Relaxed point defects in Ru4SbAs3 (Pm)

Each is one defect in a periodic cell, named by the atoms that it adds and removes. Nearby atoms may have rearranged, and its site needn't be the most stable one. Unless it was free, the lattice is the bulk crystal's, which may come from another functional.

One interstitial H atom (As6HRu8Sb2, net moment 1 μB), relaxed in r2SCAN with the lattice free:
17
Lattice="11.575 -0.0105 0.1496 17.3588 3.4596 0.2454 17.435 0.0219 6.7701" pbc="T T T"
As 13.355 1.67 0.613
As 19.217 1.771 0.939
Ru 11.623 0.12 1.621
Ru 23.196 3.248 1.641
Ru 14.541 0.169 2.077
Ru 26.096 3.297 2.131
As 21.677 1.707 2.717
As 16.356 1.696 2.959
Sb 12.748 0.073 4.067
Sb 35.972 3.369 4.224
H 22.292 1.75 4.575
Ru 26.338 1.737 4.974
Ru 32.135 1.709 5.008
Ru 29.118 1.551 5.743
Ru 34.901 1.907 6.102
As 27.293 0.012 6.466
As 38.963 3.437 6.603
